Relaxed point defects in MgBeSi2P4 (I-4)

Each is one defect in a periodic cell, named by the atoms that it adds and removes. Nearby atoms may have rearranged, and its site needn't be the most stable one. Unless it was free, the lattice is the bulk crystal's, which may come from another functional.

Mo in place of one Mg atom (Be6Mg5MoP24Si12, charge +4), loosely relaxed in r2SCAN:
48
Lattice="2.6842 -8.0526 -5.2087 2.6842 8.0526 -5.2087 8.0526 -2.6842 5.2087" pbc="T T T"
Mo 5.359 -0.044 -10.308
Be 5.296 -2.7 -7.815
P 6.478 -4.199 -6.658
P 4.141 -1.259 -6.627
P 9.476 -1.286 -6.602
P 6.598 1.28 -6.561
P 4.18 4.073 -6.622
Mg 2.699 -2.691 -5.236
Mg 7.96 -2.711 -5.244
Si 5.35 -0.01 -5.205
Mg 2.701 2.68 -5.214
Si 5.357 -5.378 -5.119
P 11.999 -1.272 -3.894
P 6.657 -6.616 -3.82
P 4.087 -4.124 -3.799
P 9.428 -4.127 -3.83
P 6.629 -1.211 -3.813
P 4.08 1.213 -3.782
P 9.515 1.231 -3.785
P 6.604 4.164 -3.754
P 4.135 6.612 -3.849
Si 5.393 -7.983 -2.553
Be 2.781 -5.363 -2.571
Be 8.011 -5.327 -2.611
Si 5.398 -2.681 -2.622
Si 10.689 -2.747 -2.579
Be 2.714 -0.084 -2.633
Be 8.08 -0.011 -2.634
Si 5.345 2.668 -2.614
P 6.925 1.499 -1.469
P 9.263 -6.758 -1.438
P 6.821 -3.948 -1.404
P 3.96 -1.408 -1.41
P 9.306 -1.402 -1.422
P 1.259 1.304 -1.28
P 9.401 4.004 -1.312
Si 8.025 -7.998 -0.082
Si 2.747 -2.701 -0.071
Mg 5.424 0.069 -0.063
Mg 5.38 -5.341 0.037
Si 8.071 -2.689 -0.043
Si 8.02 2.68 0.07
P 6.766 -1.473 1.328
P 9.345 -3.891 1.371
P 9.313 1.412 1.411
Si 7.927 0.006 2.534
Si 8.173 -5.383 2.574
Be 5.354 -2.597 2.575

Mo in place of one Mg atom (Be6Mg5MoP24Si12, charge +2, atomic moments summing to 1.7 μB), loosely relaxed in r2SCAN:
48
Lattice="2.6842 -8.0526 -5.2087 2.6842 8.0526 -5.2087 8.0526 -2.6842 5.2087" pbc="T T T"
Mo 5.367 -0.003 -10.396
Be 5.308 -2.702 -7.799
P 6.556 -4.138 -6.629
P 4.133 -1.269 -6.607
P 9.477 -1.277 -6.622
P 6.591 1.267 -6.588
P 4.16 4.074 -6.624
Si 5.368 -5.357 -5.156
Mg 8.012 -2.7 -5.218
Si 5.356 -0.008 -5.197
Mg 2.69 2.681 -5.21
Mg 8.056 2.694 -5.192
P 11.995 -1.264 -3.863
P 4.085 6.611 -3.857
P 6.641 -6.599 -3.816
P 4.107 -4.124 -3.801
P 9.448 -4.141 -3.817
P 6.637 -1.219 -3.816
P 4.095 1.231 -3.802
P 9.501 1.221 -3.793
P 6.608 4.158 -3.784
Si 5.373 -8.008 -2.591
Be 2.744 -5.372 -2.607
Be 8.029 -5.349 -2.605
Si 5.389 -2.673 -2.61
Si 10.705 -2.734 -2.584
Be 2.695 -0.051 -2.62
Be 8.066 -0.007 -2.615
Si 5.358 2.678 -2.604
P 9.264 -6.773 -1.424
P 6.817 -3.946 -1.4
P 3.938 -1.409 -1.411
P 9.295 -1.415 -1.408
P 6.872 1.463 -1.431
P 1.398 1.388 -1.346
P 9.342 3.962 -1.34
Si 8.029 -8.026 -0.068
Si 2.719 -2.696 -0.063
Mg 10.738 -5.387 -0.01
Si 8.06 -2.688 -0.021
Mg 5.394 0.038 -0.035
Si 8.035 2.673 0.057
P 9.331 -3.908 1.373
P 6.777 -1.457 1.356
P 9.312 1.421 1.413
Si 8.136 -5.384 2.573
Be 5.366 -2.626 2.583
Si 7.982 -0.002 2.579

Mo in place of one Mg atom (Be6Mg5MoP24Si12), loosely relaxed in r2SCAN:
48
Lattice="2.6842 -8.0526 -5.2087 2.6842 8.0526 -5.2087 8.0526 -2.6842 5.2087" pbc="T T T"
Be 5.323 -2.691 -7.808
Si 8.04 0.001 -7.797
P 6.558 -4.133 -6.609
P 4.124 -1.284 -6.584
P 9.48 -1.278 -6.61
P 6.589 1.258 -6.58
P 4.143 4.082 -6.623
Si 5.346 -5.389 -5.174
Mg 8.024 -2.704 -5.206
Si 5.352 -0.01 -5.193
Mg 2.68 2.691 -5.201
Mg 8.051 2.67 -5.175
P 12.058 -1.313 -3.869
P 4.03 6.643 -3.87
P 6.622 -6.601 -3.795
P 4.101 -4.143 -3.795
P 9.454 -4.145 -3.798
P 6.623 -1.233 -3.8
P 4.088 1.226 -3.795
P 9.491 1.194 -3.795
P 6.613 4.142 -3.784
Be 2.708 -5.39 -2.603
Be 8.034 -5.368 -2.589
Si 5.364 -2.689 -2.591
Si 10.725 -2.707 -2.579
Be 2.668 -0.031 -2.592
Be 8.053 -0.01 -2.591
Si 5.354 2.679 -2.59
P 9.261 -6.801 -1.405
P 6.809 -3.951 -1.381
P 3.913 -1.426 -1.395
P 9.278 -1.427 -1.379
P 6.839 1.447 -1.399
P 1.373 1.349 -1.324
P 9.345 3.999 -1.322
Si 8.053 -8.073 -0.019
Mg 10.721 -5.397 0.006
Si 2.679 -2.693 -0.019
Si 8.045 -2.692 0.013
Mg 5.368 0.019 -0.004
Si 8.047 2.7 0.036
Mo 10.732 5.352 0.008
P 9.318 -3.926 1.393
P 6.764 -1.464 1.386
P 9.297 1.44 1.408
Si 8.072 -5.385 2.592
Be 5.361 -2.66 2.621
Si 8.017 -0.011 2.6

Mo in place of one Mg atom (Be6Mg5MoP24Si12, charge -2), loosely relaxed in r2SCAN:
48
Lattice="2.6842 -8.0526 -5.2087 2.6842 8.0526 -5.2087 8.0526 -2.6842 5.2087" pbc="T T T"
Be 5.367 -2.653 -7.798
Si 8.033 0.009 -7.782
Be 5.399 2.683 -7.782
P 6.581 -4.13 -6.606
P 4.176 -1.271 -6.569
P 9.531 -1.27 -6.616
P 6.606 1.291 -6.571
P 4.131 4.131 -6.629
Mo 2.692 -8.052 -5.203
Si 5.341 -5.411 -5.181
Mg 2.69 -2.703 -5.213
Mg 8.057 -2.688 -5.222
Si 5.393 0.014 -5.18
Mg 2.685 2.717 -5.189
Mg 8.073 2.694 -5.158
P 6.629 -6.607 -3.791
P 4.11 -4.143 -3.787
P 9.498 -4.102 -3.785
P 12.129 -1.283 -3.834
P 6.65 -1.233 -3.792
P 4.112 1.247 -3.792
P 9.512 1.202 -3.811
P 6.622 4.174 -3.801
P 4.016 6.675 -3.837
Be 8.066 -5.361 -2.593
Si 5.368 -2.679 -2.582
Si 10.797 -2.67 -2.568
Be 2.649 0.014 -2.616
Be 8.076 0.012 -2.582
Si 5.386 2.701 -2.583
P 9.285 -6.802 -1.415
P 6.827 -3.946 -1.39
P 3.9 -1.398 -1.412
P 9.285 -1.398 -1.384
P 6.873 1.472 -1.389
P 9.351 4.064 -1.36
P 1.38 1.331 -1.347
Si 8.096 -8.075 0.003
Si 2.663 -2.656 -0.004
Si 8.049 -2.664 -0.002
Mg 5.387 0.029 -0.018
Si 8.105 2.757 0.033
P 9.324 -3.907 1.361
P 6.78 -1.45 1.382
P 9.32 1.481 1.425
Si 8.046 -5.323 2.596
Be 5.408 -2.664 2.609
Si 8.061 -0.03 2.601

Mo in place of one Mg atom (Be6Mg5MoP24Si12, charge -1, atomic moments summing to 0.4 μB), loosely relaxed in r2SCAN:
48
Lattice="2.6842 -8.0526 -5.2087 2.6842 8.0526 -5.2087 8.0526 -2.6842 5.2087" pbc="T T T"
Be 5.34 -2.68 -7.806
Si 8.029 -0.005 -7.792
Be 5.383 2.658 -7.805
P 6.564 -4.142 -6.613
P 4.14 -1.287 -6.58
P 9.496 -1.281 -6.613
P 6.591 1.265 -6.577
P 4.129 4.098 -6.633
Si 5.334 -5.412 -5.188
Mg 8.033 -2.706 -5.218
Si 5.364 -0.009 -5.192
Si 10.758 -0.038 -5.217
Mg 8.055 2.675 -5.17
Si 5.339 5.375 -5.224
P 12.099 -1.319 -3.864
P 6.616 -6.614 -3.8
P 4.094 -4.157 -3.801
P 9.473 -4.13 -3.797
P 6.632 -1.238 -3.801
P 4.093 1.226 -3.801
P 9.497 1.188 -3.812
P 6.604 4.154 -3.804
P 4.013 6.657 -3.848
Be 8.044 -5.374 -2.599
Si 5.357 -2.695 -2.603
Si 10.759 -2.692 -2.582
Be 2.655 -0.024 -2.612
Be 8.061 -0.006 -2.591
Si 5.363 2.682 -2.597
P 9.267 -6.815 -1.418
P 6.808 -3.956 -1.394
P 3.903 -1.426 -1.41
P 9.277 -1.422 -1.385
P 1.369 1.331 -1.35
P 6.849 1.453 -1.401
P 9.331 4.028 -1.366
Mg 10.722 -5.403 -0.007
Si 8.038 -2.687 -0.002
Mg 5.37 0.016 -0.019
Mg 10.728 0.013 0.009
Si 8.071 2.726 0.022
Mo 10.737 5.34 -0.014
P 9.313 -3.926 1.368
P 6.763 -1.465 1.375
P 9.301 1.459 1.408
Si 8.05 -5.361 2.588
Be 5.369 -2.666 2.605
Si 8.035 -0.029 2.59

Mo in place of one Mg atom (Be6Mg5MoP24Si12, charge +1, atomic moments summing to 0.8 μB), loosely relaxed in r2SCAN:
48
Lattice="2.6842 -8.0526 -5.2087 2.6842 8.0526 -5.2087 8.0526 -2.6842 5.2087" pbc="T T T"
Be 5.326 -2.701 -7.812
P 6.575 -4.127 -6.625
P 4.14 -1.283 -6.6
P 9.481 -1.268 -6.629
P 6.585 1.276 -6.596
P 4.153 4.091 -6.63
Si 5.362 -5.359 -5.178
Mg 8.032 -2.697 -5.216
Si 5.36 -0.003 -5.205
Mg 2.695 2.686 -5.216
Mg 8.055 2.69 -5.198
P 12.031 -1.29 -3.883
P 4.053 6.641 -3.878
P 6.629 -6.589 -3.81
P 4.11 -4.124 -3.805
P 9.464 -4.143 -3.811
P 6.633 -1.224 -3.817
P 4.097 1.23 -3.806
P 9.485 1.224 -3.8
P 6.623 4.15 -3.794
Si 5.357 -8.017 -2.598
Be 2.725 -5.368 -2.618
Be 8.04 -5.356 -2.601
Si 5.383 -2.677 -2.604
Si 10.734 -2.725 -2.587
Be 2.695 -0.036 -2.605
Be 8.058 -0.002 -2.611
Si 5.363 2.682 -2.609
P 9.269 -6.789 -1.419
P 6.824 -3.943 -1.397
P 3.931 -1.418 -1.405
P 9.298 -1.417 -1.411
P 6.845 1.447 -1.418
P 1.395 1.375 -1.34
P 9.338 3.98 -1.334
Si 8.035 -8.04 -0.044
Mg 10.73 -5.387 -0.004
Si 2.704 -2.691 -0.038
Si 8.066 -2.685 -0.01
Mg 5.376 0.029 -0.014
Si 8.04 2.674 0.037
Mo 10.734 5.365 -0.004
P 9.331 -3.908 1.386
P 6.777 -1.461 1.366
P 9.314 1.426 1.405
Si 8.103 -5.374 2.58
Be 5.364 -2.641 2.595
Si 8.005 -0.008 2.583

Mo in place of one Mg atom (Be6Mg5MoP24Si12, charge +2, atomic moments summing to 1.7 μB), relaxed in HSE06:
48
Lattice="2.6842 -8.0526 -5.2087 2.6842 8.0526 -5.2087 8.0526 -2.6842 5.2087" pbc="T T T"
Mo 5.37 -0.008 -10.392
Be 5.313 -2.697 -7.808
P 6.546 -4.136 -6.633
P 4.143 -1.27 -6.609
P 9.474 -1.28 -6.629
P 6.583 1.271 -6.593
P 4.157 4.07 -6.632
Si 5.36 -5.361 -5.156
Mg 8.008 -2.701 -5.216
Si 5.355 -0.004 -5.195
Mg 2.69 2.676 -5.21
Mg 8.052 2.695 -5.189
P 12.002 -1.274 -3.882
P 4.084 6.618 -3.872
P 6.645 -6.595 -3.817
P 4.102 -4.126 -3.798
P 9.449 -4.141 -3.813
P 6.636 -1.215 -3.811
P 4.09 1.225 -3.795
P 9.502 1.216 -3.793
P 6.609 4.169 -3.78
Si 5.366 -8.004 -2.597
Be 2.736 -5.376 -2.616
Be 8.033 -5.351 -2.605
Si 5.389 -2.676 -2.608
Si 10.717 -2.733 -2.588
Be 2.689 -0.044 -2.608
Be 8.066 -0.004 -2.612
Si 5.357 2.68 -2.604
P 9.268 -6.77 -1.425
P 6.819 -3.952 -1.402
P 3.935 -1.406 -1.415
P 9.296 -1.416 -1.414
P 6.877 1.468 -1.43
P 1.387 1.381 -1.332
P 9.35 3.968 -1.327
Si 8.032 -8.031 -0.073
Si 2.715 -2.697 -0.07
Mg 10.739 -5.379 -0.008
Si 8.062 -2.69 -0.023
Mg 5.399 0.036 -0.034
Si 8.043 2.677 0.062
P 9.332 -3.9 1.38
P 6.778 -1.467 1.36
P 9.316 1.422 1.418
Si 8.127 -5.377 2.576
Be 5.37 -2.629 2.591
Si 7.986 -0.009 2.582

Mo in place of one Mg atom (Be6Mg5MoP24Si12, charge +1, atomic moments summing to 0.9 μB), relaxed in HSE06:
48
Lattice="2.6842 -8.0526 -5.2087 2.6842 8.0526 -5.2087 8.0526 -2.6842 5.2087" pbc="T T T"
Be 5.328 -2.694 -7.821
P 6.565 -4.124 -6.63
P 4.145 -1.279 -6.607
P 9.477 -1.267 -6.633
P 6.581 1.273 -6.598
P 4.154 4.085 -6.633
Si 5.356 -5.363 -5.181
Mg 8.028 -2.697 -5.215
Si 5.357 -0.002 -5.202
Mg 2.692 2.681 -5.214
Mg 8.052 2.69 -5.195
P 12.041 -1.297 -3.893
P 4.05 6.646 -3.886
P 6.635 -6.589 -3.815
P 4.108 -4.128 -3.802
P 9.462 -4.144 -3.81
P 6.635 -1.217 -3.813
P 4.093 1.225 -3.799
P 9.494 1.222 -3.798
P 6.619 4.161 -3.789
Si 5.352 -8.015 -2.608
Be 2.721 -5.374 -2.622
Be 8.042 -5.359 -2.604
Si 5.384 -2.676 -2.605
Si 10.74 -2.721 -2.598
Be 2.688 -0.032 -2.599
Be 8.063 0 -2.61
Si 5.363 2.682 -2.605
P 9.269 -6.783 -1.415
P 6.824 -3.95 -1.402
P 3.929 -1.413 -1.408
P 9.298 -1.42 -1.416
P 6.856 1.45 -1.418
P 1.39 1.367 -1.332
P 9.34 3.985 -1.328
Si 8.041 -8.05 -0.044
Mg 10.734 -5.378 -0.003
Si 2.698 -2.686 -0.042
Si 8.062 -2.686 -0.017
Mg 5.385 0.026 -0.016
Si 8.048 2.679 0.041
Mo 10.736 5.358 -0.005
P 9.327 -3.9 1.388
P 6.78 -1.468 1.373
P 9.312 1.424 1.413
Si 8.1 -5.365 2.59
Be 5.365 -2.644 2.603
Si 8.005 -0.016 2.596

Mo in place of one Mg atom (Be6Mg5MoP24Si12), relaxed in HSE06:
48
Lattice="2.6842 -8.0526 -5.2087 2.6842 8.0526 -5.2087 8.0526 -2.6842 5.2087" pbc="T T T"
Be 5.334 -2.684 -7.815
Si 8.034 0 -7.805
Be 5.384 2.657 -7.816
P 6.555 -4.131 -6.613
P 4.129 -1.285 -6.59
P 9.482 -1.278 -6.613
P 6.584 1.257 -6.583
P 4.144 4.081 -6.625
Si 5.34 -5.392 -5.181
Mg 8.024 -2.704 -5.204
Si 5.347 -0.009 -5.192
Si 10.743 -0.026 -5.225
Mg 8.048 2.67 -5.173
P 12.063 -1.319 -3.877
P 4.027 6.653 -3.881
P 6.623 -6.601 -3.799
P 4.098 -4.149 -3.792
P 9.458 -4.143 -3.792
P 6.622 -1.228 -3.797
P 4.083 1.221 -3.79
P 9.494 1.194 -3.793
P 6.612 4.152 -3.782
Be 8.036 -5.371 -2.593
Si 5.364 -2.69 -2.592
Si 10.734 -2.7 -2.585
Be 2.661 -0.025 -2.585
Be 8.053 -0.007 -2.593
Si 5.354 2.679 -2.593
Be 8.049 5.386 -2.58
P 9.263 -6.798 -1.406
P 6.81 -3.958 -1.385
P 3.91 -1.422 -1.397
P 9.276 -1.427 -1.386
P 6.844 1.447 -1.4
P 1.365 1.341 -1.315
P 9.346 4 -1.316
Mg 10.723 -5.393 0.009
Si 2.673 -2.687 -0.018
Si 8.042 -2.692 0.008
Mg 5.373 0.015 -0.003
Mg 10.731 0.004 0.008
Si 8.052 2.7 0.037
Mo 10.727 5.348 0.006
P 9.315 -3.919 1.396
P 6.768 -1.47 1.395
P 9.301 1.442 1.415
Si 8.067 -5.377 2.602
Si 8.024 -0.017 2.609

Mo in place of one Mg atom (Be6Mg5MoP24Si12, charge -1, atomic moments summing to 0.4 μB), relaxed in HSE06:
48
Lattice="2.6842 -8.0526 -5.2087 2.6842 8.0526 -5.2087 8.0526 -2.6842 5.2087" pbc="T T T"
Be 5.347 -2.672 -7.818
Si 8.025 -0.007 -7.8
Be 5.377 2.654 -7.809
P 6.558 -4.136 -6.615
P 4.143 -1.284 -6.59
P 9.504 -1.279 -6.619
P 6.585 1.264 -6.581
P 4.131 4.097 -6.633
Si 5.33 -5.416 -5.193
Mg 8.035 -2.701 -5.22
Si 5.358 -0.006 -5.192
Si 10.768 -0.046 -5.214
Mg 8.051 2.672 -5.168
Si 5.333 5.379 -5.219
P 12.109 -1.321 -3.872
P 4.011 6.666 -3.859
P 6.617 -6.614 -3.801
P 4.093 -4.161 -3.799
P 9.472 -4.13 -3.795
P 6.627 -1.235 -3.799
P 4.089 1.223 -3.794
P 9.5 1.185 -3.811
P 6.605 4.162 -3.801
Be 8.046 -5.378 -2.602
Si 5.355 -2.697 -2.6
Si 10.766 -2.684 -2.596
Be 2.648 -0.015 -2.6
Be 8.059 -0.004 -2.594
Si 5.362 2.684 -2.597
P 9.269 -6.814 -1.417
P 6.81 -3.962 -1.395
P 3.898 -1.424 -1.409
P 9.278 -1.424 -1.393
P 6.851 1.453 -1.4
P 9.329 4.021 -1.365
P 1.36 1.327 -1.332
Mg 10.725 -5.398 -0.006
Si 8.04 -2.688 -0.005
Mg 5.373 0.012 -0.016
Mg 10.727 0.012 0.009
Si 8.074 2.728 0.021
Mo 10.728 5.329 -0.016
P 9.311 -3.921 1.375
P 6.77 -1.47 1.382
P 9.302 1.462 1.413
Si 8.045 -5.359 2.594
Be 5.377 -2.671 2.611
Si 8.041 -0.034 2.6

Mo in place of one Mg atom (Be6Mg5MoP24Si12, charge +4), loosely relaxed in HSE06:
48
Lattice="2.6842 -8.0526 -5.2087 2.6842 8.0526 -5.2087 8.0526 -2.6842 5.2087" pbc="T T T"
Mo 5.365 -0.042 -10.29
Be 5.283 -2.698 -7.801
P 6.468 -4.2 -6.663
P 4.143 -1.261 -6.613
P 9.465 -1.291 -6.611
P 6.59 1.281 -6.561
P 4.175 4.053 -6.633
Mg 2.7 -2.696 -5.225
Mg 7.953 -2.712 -5.24
Si 5.347 -0.006 -5.186
Mg 2.694 2.674 -5.21
Si 5.356 -5.375 -5.112
P 11.994 -1.285 -3.925
P 4.125 6.605 -3.871
P 6.662 -6.614 -3.823
P 4.095 -4.123 -3.786
P 9.425 -4.123 -3.834
P 6.637 -1.209 -3.817
P 4.072 1.221 -3.781
P 9.512 1.229 -3.781
P 6.599 4.171 -3.749
Si 5.382 -7.974 -2.564
Be 2.789 -5.368 -2.58
Be 8.014 -5.323 -2.611
Si 10.694 -2.76 -2.575
Si 5.41 -2.675 -2.616
Be 2.73 -0.098 -2.632
Be 8.08 -0.014 -2.633
Si 5.342 2.669 -2.608
P 6.939 1.507 -1.473
P 9.258 -6.748 -1.441
P 6.826 -3.95 -1.402
P 3.964 -1.41 -1.412
P 9.307 -1.4 -1.43
P 1.221 1.3 -1.26
P 9.438 4.024 -1.29
Si 8.014 -7.993 -0.098
Si 2.75 -2.718 -0.092
Mg 5.431 0.067 -0.07
Mg 5.379 -5.338 0.036
Si 8.081 -2.69 -0.046
Si 8.024 2.681 0.083
P 6.766 -1.481 1.326
P 9.353 -3.88 1.374
P 9.316 1.412 1.421
Si 7.912 0.008 2.531
Si 8.188 -5.383 2.563
Be 5.349 -2.584 2.567

Mo in place of one Mg atom (Be6Mg5MoP24Si12, charge -2), relaxed in HSE06:
48
Lattice="2.6842 -8.0526 -5.2087 2.6842 8.0526 -5.2087 8.0526 -2.6842 5.2087" pbc="T T T"
Be 5.371 -2.645 -7.809
Si 8.027 0.004 -7.79
Be 5.394 2.677 -7.789
P 6.574 -4.127 -6.609
P 4.176 -1.267 -6.58
P 9.541 -1.267 -6.622
P 6.601 1.29 -6.576
P 4.133 4.125 -6.629
Si 5.336 -5.416 -5.183
Mg 2.692 -2.695 -5.211
Mg 8.059 -2.683 -5.228
Si 5.389 0.015 -5.181
Mg 2.682 2.712 -5.188
Mg 8.069 2.692 -5.155
P 6.63 -6.607 -3.79
P 4.109 -4.147 -3.785
P 9.495 -4.102 -3.785
P 12.142 -1.29 -3.844
P 6.65 -1.228 -3.792
P 4.113 1.242 -3.785
P 9.516 1.197 -3.809
P 6.62 4.186 -3.8
P 4.006 6.687 -3.849
Be 8.065 -5.363 -2.594
Si 5.367 -2.678 -2.585
Si 10.804 -2.663 -2.587
Be 2.645 0.017 -2.605
Be 8.075 0.014 -2.582
Si 5.388 2.704 -2.582
P 9.286 -6.799 -1.413
P 6.827 -3.949 -1.392
P 3.896 -1.401 -1.411
P 9.286 -1.404 -1.392
P 6.878 1.474 -1.383
P 9.354 4.058 -1.353
P 1.377 1.332 -1.335
Si 8.107 -8.085 0.007
Si 2.65 -2.65 0.001
Si 8.047 -2.665 -0.002
Mo 0.006 -0.002 -0.004
Mg 5.391 0.024 -0.015
Si 8.111 2.762 0.035
P 9.321 -3.902 1.368
P 6.784 -1.456 1.391
P 9.319 1.482 1.431
Si 8.044 -5.323 2.604
Be 5.417 -2.671 2.618
Si 8.064 -0.032 2.612
